Relaxed structures from a DFT study of gaseous AlCl2(NMe2); name: dichloro(dimethylamido)aluminium

They can include metastable forms and fragments. An ion may have rearranged or come apart. Learned potentials proposed many of the starting structures.

The cation of AlCl2(NMe2) (1 Al, 2 C, 2 Cl, 6 H and 1 N atoms, charge +1, doublet), relaxed in ωB97X-D3(BJ):
12
pbc="F F F"
Al 0.328 1.835 -0.443
Cl 1.475 2.056 -2.109
Cl -0.549 3.134 0.855
C 0.514 -1.081 -0.803
N -0.001 0.001 -0.003
C -0.775 -0.377 1.152
H 0.853 -1.899 -0.16
H -0.315 -1.471 -1.415
H 1.305 -0.738 -1.468
H -1.394 0.448 1.499
H -1.371 -1.269 0.938
H -0.068 -0.64 1.956

The anion of AlCl2(NMe2) (1 Al, 2 C, 2 Cl, 6 H and 1 N atoms, charge -1, doublet), relaxed in ωB97X-D3(BJ):
12
pbc="F F F"
Al 1.463 0.906 0.798
Cl 0.656 2.007 2.538
Cl 2.203 2.351 -0.704
C 0.066 -0.418 -1.341
N 0.059 0.011 0.032
C -0.944 -0.671 0.805
H 0.267 -1.501 -1.45
H -0.907 -0.229 -1.829
H 0.828 0.123 -1.908
H -0.936 -0.318 1.839
H -1.956 -0.493 0.401
H -0.798 -1.769 0.82
